Relaxed surfaces of La5Ba2MgGa12 (R-3m)

Miller indices refer to the conventional cell with roughly a = 4.3 Å, c = 99.7 Å. A slab's termination, or an adsorbate's site, needn't be the most stable one. Unless it was free, the lattice is the bulk crystal's, which may come from another functional.

A (0001) slab (2 Ba, 12 Ga, 5 La and 1 Mg atoms), relaxed in r2SCAN+rVV10 with the first 15 atoms held:
20
Lattice="4.2968 0 0 -2.1484 3.7211 0 0 0 46.0091" pbc="T T F"
Ga 0 0 13.358
Ga 0 2.481 13.488
La 2.148 1.24 15.577
Ga 0 2.481 17.802
Ga 0 0 17.856
La 2.148 1.24 20.048
Ga 0 0 22.271
Ga 0 2.481 22.279
La 2.148 1.24 24.503
Ga 0 0 26.726
Ga 0 2.481 26.735
La 2.148 1.24 28.957
Ga 0 2.481 31.15
Ga 0 0 31.203
La 2.148 1.24 33.429
Mg 0 0 8.016
Ba 2.148 1.24 10.926
Ga 0 0 35.573
Ga 0 2.481 35.634
Ba 2.148 1.24 38.036

A (1 1 -2 12) slab (10 Ba, 60 Ga, 25 La and 5 Mg atoms), relaxed in r2SCAN+rVV10 with the first 60 atoms held:
100
Lattice="7.4422 0 0 2.4807 34.2996 0 0 0 30.9374" pbc="T T F"
La 6.202 22.99 12.273
La 2.481 32.153 12.425
Ga 4.961 15.974 12.676
Ga 7.442 16.101 12.709
Ga 3.721 25.15 12.832
Ga 8.683 25.141 12.83
Ga 2.481 0.028 12.988
Ga 7.442 34.276 12.974
La 2.481 18.123 13.232
Mg 1.24 10.152 13.389
La 6.202 27.302 13.389
La 7.442 2.182 13.545
Ga 4.961 20.329 13.803
Ga 7.442 20.277 13.79
Ga 3.721 29.463 13.948
Ga 8.683 29.455 13.946
Ga 2.481 4.204 14.069
Ga 4.961 4.331 14.101
Ba 6.202 13.053 14.14
La 2.481 22.452 14.353
La 6.202 31.615 14.505
Ba 7.442 6.713 14.718
Ga 1.24 15.436 14.756
Ga 3.721 15.563 14.789
Ga 4.961 24.603 14.909
Ga 7.442 24.611 14.912
Ga 3.721 33.737 15.054
Ga 8.683 33.789 15.068
La 6.202 17.585 15.312
Mg 4.961 9.614 15.469
La 2.481 26.764 15.469
La 3.721 1.644 15.625
Ga 3.721 19.739 15.87
Ga 8.683 19.791 15.883
Ga 4.961 28.916 16.026
Ga 7.442 28.925 16.028
Ga 6.202 3.666 16.148
Ga 1.24 3.792 16.181
Ba 2.481 12.515 16.219
La 6.202 21.913 16.433
La 2.481 31.076 16.585
Ba 3.721 6.175 16.798
Ga 4.961 14.898 16.836
Ga 7.442 15.024 16.869
Ga 3.721 24.073 16.991
Ga 8.683 24.065 16.989
Ga 7.442 33.199 17.134
Ga 4.961 33.251 17.148
La 2.481 17.046 17.392
Mg 1.24 9.076 17.549
La 6.202 26.226 17.549
La 7.442 1.105 17.705
Ga 7.442 19.2 17.95
Ga 4.961 19.252 17.963
Ga 3.721 28.386 18.108
Ga 8.683 28.378 18.106
Ga 2.481 3.127 18.228
Ga 4.961 3.254 18.261
La 2.481 21.375 18.512
La 6.202 30.538 18.665
Ba 2.194 16.262 7.371
Ga 5.023 17.541 8.378
Ga 7.401 18.434 8.516
La 2.707 19.685 9.052
Ga 7.392 21.103 9.465
Ga 4.941 21.979 9.567
Ba 6.193 14.691 9.69
La 2.328 23.591 10.183
Ga 8.639 16.745 10.461
Ga 3.725 16.865 10.5
Ga 4.931 25.337 10.554
Ga 7.429 25.952 10.758
La 2.548 27.804 11.307
La 6.159 18.748 11.356
Ga 3.736 20.899 11.707
Ga 8.671 20.921 11.706
Ga 7.473 29.752 11.741
Ba 2.437 13.841 11.902
Ga 4.976 30.149 11.89
Mg 5.726 9.015 18.259
Ga 7.427 23.377 19.046
Ba 7.477 5.512 19.068
Ga 4.93 23.777 19.198
Ga 3.732 32.601 19.23
Ga 8.669 32.619 19.227
La 3.777 0.494 19.578
La 2.412 25.724 19.631
Mg 3.166 8.138 19.71
Ga 4.975 27.573 20.18
Ga 6.208 2.426 20.443
Ga 7.471 28.192 20.385
Ga 1.286 2.464 20.453
La 2.633 29.93 20.752
Ba 3.727 4.587 21.252
Ga 7.468 31.543 21.373
Ga 5.023 32.437 21.466
La 9.699 33.84 21.878
Ga 2.524 0.8 22.416
Ga 4.905 1.669 22.536
Ba 0.281 2.952 23.55

A (1 0 -1 10) slab (6 Ba, 36 Ga, 15 La and 3 Mg atoms), relaxed in r2SCAN+rVV10 with the first 22 atoms held:
60
Lattice="4.2968 0 0 0 35.4467 0 0 0 25.8479" pbc="T T F"
Ga 0 20.788 10.976
La 2.148 23.179 11.407
Ga 2.148 30.326 11.386
Ga 0 4.491 11.768
Mg 2.148 15.119 11.77
Ga 0 25.747 11.772
La 0 32.842 11.77
La 2.148 7.059 12.132
Ga 2.148 35.359 12.154
Ga 0 9.45 12.563
Ba 2.148 18.794 13.045
Ga 2.148 26.131 12.953
Ga 0 0.355 13.313
Ga 0 21.534 13.346
La 0 28.67 13.329
La 2.148 2.871 13.697
Ga 2.148 10.007 13.68
Ga 2.148 31.186 13.713
Ba 0 12.746 13.98
Ga 0 5.409 14.073
Ga 2.148 22.09 14.462
Ga 0 31.628 14.872
Ga 0 29.189 7.873
La 0 22.038 8.044
La 2.148 31.533 8.209
Ga 2.148 3.233 8.262
Ga 2.148 24.165 8.356
La 0 5.601 8.572
Ga 0 33.736 8.728
Ga 2.148 7.759 9.019
Ba 0 17.791 9.275
Ga 0 24.833 9.465
Ga 2.148 20.355 9.662
La 2.148 27.391 9.792
Ga 2.148 34.431 9.799
Mg 0 14.158 9.99
La 0 1.528 10.193
Ga 0 8.429 10.172
Ba 2.148 11.094 10.26
Ga 0 29.867 10.251
Ga 2.148 4.031 10.619
Mg 0 16.092 14.326
La 0 24.561 14.659
Ga 2.148 5.829 15.227
Ga 2.148 26.993 15.346
La 2.148 34.186 15.284
Ga 0 1.264 15.682
La 0 8.391 15.67
Ga 2.148 10.772 16.124
Ga 0 27.84 16.454
Ga 2.148 1.987 16.734
La 2.148 30.101 16.873
Ga 0 11.646 16.995
Ba 0 22.029 16.997
Ga 2.148 24.816 17.038
La 0 4.216 17.239
Ga 0 32.418 17.229
Ba 2.148 14.119 17.392
Ga 2.148 6.58 17.59
Ga 0 25.728 17.854

A (11-26) slab (10 Ba, 60 Ga, 25 La and 5 Mg atoms), relaxed in r2SCAN+rVV10 with the first 42 atoms held:
100
Lattice="7.4422 0 0 2.4807 33.4825 0 0 0 27.8147" pbc="T T F"
Mg 4.961 14.811 11.777
La 6.202 31.553 11.777
Ga 1.24 0.284 12.063
Ga 6.202 0.275 12.062
Ba 2.481 17.783 12.161
La 3.721 2.488 12.348
Ga 4.961 20.224 12.477
Ga 7.442 20.354 12.494
Ga 1.24 4.662 12.63
Ga 6.202 4.715 12.637
La 2.481 22.425 12.762
La 3.721 6.922 12.922
Ga 7.442 24.632 13.047
Ga 4.961 24.685 13.054
Ga 6.202 8.993 13.19
Ga 1.24 9.123 13.207
La 2.481 26.859 13.336
Ba 3.721 11.564 13.523
Ga 4.961 29.063 13.621
Ga 7.442 29.072 13.622
Mg 1.24 14.536 13.907
La 2.481 31.277 13.907
Ga 2.481 -0.001 14.193
Ga 4.961 0.008 14.194
Ba 6.202 17.507 14.292
La 7.442 2.212 14.479
Ga 8.683 19.948 14.608
Ga 3.721 20.078 14.624
Ga 2.481 4.44 14.767
Ga 4.961 4.387 14.76
La 6.202 22.149 14.893
La 7.442 6.646 15.053
Ga 3.721 24.356 15.178
Ga 8.683 24.409 15.185
Ga 2.481 8.718 15.321
Ga 4.961 8.847 15.338
La 6.202 26.584 15.466
Ba 7.442 11.288 15.653
Ga 3.721 28.796 15.753
Ga 8.683 28.788 15.752
Mg 4.961 14.26 16.038
La 6.202 31.001 16.038
Ba 2.214 19.746 7.255
Ga 5.044 21.174 8.071
Ga 7.425 22.073 8.065
La 2.738 23.416 8.436
Ga 7.408 24.87 8.658
Ga 4.974 25.829 8.7
La 2.328 27.457 9.063
Ga 4.985 29.14 9.216
Ga 7.44 29.908 9.311
La 2.545 31.8 9.651
Ga 4.976 0.262 9.832
Ba 6.206 18.373 9.803
Ga 2.481 0.838 9.916
La 7.376 2.74 10.214
Ga 3.72 20.69 10.228
Ga 8.643 20.72 10.237
Ga 2.465 4.662 10.374
Ga 4.982 5.265 10.467
Ba 7.309 11.271 10.692
La 7.578 7.068 10.757
Ga 4.993 8.806 10.799
La 6.144 22.775 10.823
Ga 3.754 24.985 10.906
Ga 8.691 25.001 10.903
Ga 2.575 9.352 11.056
Mg 7.825 15.024 11.092
La 6.268 27.125 11.33
Ga 8.681 29.311 11.466
Ga 3.743 29.4 11.459
Ga 3.723 33.243 16.349
Ga 8.661 33.154 16.355
La 3.655 1.946 16.484
Mg 2.098 14.048 16.722
Ga 7.348 19.72 16.759
Ga 1.232 4.07 16.911
Ga 6.169 4.086 16.909
La 3.779 6.296 16.992
Ga 4.93 20.265 17.016
Ba 2.614 17.801 17.123
La 2.345 22.003 17.057
Ga 4.941 23.806 17.347
Ga 7.458 24.41 17.441
Ga 1.28 8.351 17.577
Ga 6.203 8.381 17.586
La 2.547 26.331 17.6
Ga 7.441 28.233 17.899
Ba 3.717 10.699 18.012
Ga 4.947 28.809 17.983
La 2.417 30.754 18.163
Ga 4.964 32.646 18.504
Ga 7.419 33.414 18.599
La 0.152 1.615 18.752
Ga 4.949 3.242 19.114
Ga 2.515 4.201 19.156
La 7.185 5.655 19.379
Ga 2.498 6.999 19.75
Ga 4.879 7.898 19.744
Ba 7.709 9.325 20.56

A (11-20) slab (10 Ba, 60 Ga, 25 La and 5 Mg atoms), relaxed in r2SCAN+rVV10 with the first 20 atoms held:
100
Lattice="7.4422 0 0 2.4807 33.2057 0 0 0 24.3936" pbc="T T F"
La 0 0 12.197
Ga 2.481 2.223 12.197
Ga 4.961 2.232 12.197
La 7.442 4.454 12.197
Ga 4.961 6.647 12.197
Ga 2.481 6.701 12.197
La 7.442 8.926 12.197
Ga 2.481 11.014 12.197
Ga 4.961 11.145 12.197
Ba 7.442 13.606 12.197
Mg 4.961 16.603 12.197
Ba 2.481 19.599 12.197
Ga 4.961 22.06 12.197
Ga 7.442 22.191 12.197
La 2.481 24.28 12.197
Ga 7.442 26.505 12.197
Ga 4.961 26.559 12.197
La 2.481 28.751 12.197
Ga 4.961 30.974 12.197
Ga 7.442 30.982 12.197
Ba 7.556 12.802 7.374
Ba 2.367 20.403 7.374
Ga 2.448 10.202 7.68
Ga 7.475 23.003 7.68
Ga 4.959 2.558 7.835
Ga 4.953 6.279 7.774
Ga 2.471 7.077 7.794
La 7.229 8.663 7.809
Ga 4.864 10.898 7.804
Ga 5.059 22.308 7.804
La 2.694 24.543 7.809
Ga 7.452 26.129 7.794
Ga 4.97 26.927 7.774
Ga 4.964 30.648 7.835
La 0 0 7.916
Ga 2.487 2.126 7.874
La 7.534 4.446 7.881
La 2.389 28.76 7.881
Ga 7.436 31.08 7.874
Mg 4.961 16.603 9.155
Mg 1.24 16.603 9.706
Ba 3.651 13.317 9.852
Ba 6.272 19.888 9.852
La 3.721 0 10.034
Ga 1.235 2.238 10.035
Ga 6.183 2.171 10.03
Ga 1.236 6.602 10.021
Ga 6.185 6.645 10.031
Ga 1.251 10.956 9.969
Ga 6.193 10.963 9.975
Ga 3.73 22.243 9.975
Ga 8.672 22.249 9.969
Ga 3.738 26.561 10.031
Ga 8.687 26.603 10.021
Ga 3.74 31.034 10.03
Ga 8.688 30.968 10.035
La 3.679 4.455 10.124
La 6.244 28.751 10.124
La 3.77 8.815 10.188
La 6.153 24.391 10.188
La 3.77 8.815 14.205
La 6.153 24.391 14.205
La 3.679 4.455 14.27
La 6.244 28.751 14.27
La 3.721 0 14.359
Ga 1.235 2.238 14.358
Ga 6.183 2.171 14.364
Ga 1.236 6.602 14.372
Ga 6.185 6.645 14.362
Ga 1.251 10.956 14.425
Ga 6.193 10.963 14.419
Ga 3.73 22.243 14.419
Ga 8.672 22.249 14.425
Ga 3.738 26.561 14.362
Ga 8.687 26.603 14.372
Ga 3.74 31.034 14.364
Ga 8.688 30.968 14.358
Ba 3.651 13.317 14.542
Ba 6.272 19.888 14.542
Mg 1.24 16.603 14.687
Mg 4.961 16.603 15.239
La 0 0 16.477
Ga 2.487 2.126 16.52
La 7.534 4.446 16.512
La 2.389 28.76 16.512
Ga 7.436 31.08 16.52
Ga 4.959 2.558 16.559
Ga 4.953 6.279 16.62
Ga 2.471 7.077 16.6
La 7.229 8.663 16.584
Ga 4.864 10.898 16.59
Ga 5.059 22.308 16.59
La 2.694 24.543 16.584
Ga 7.452 26.129 16.6
Ga 4.97 26.927 16.62
Ga 4.964 30.648 16.559
Ga 2.448 10.202 16.714
Ga 7.475 23.003 16.714
Ba 7.556 12.802 17.02
Ba 2.367 20.403 17.02
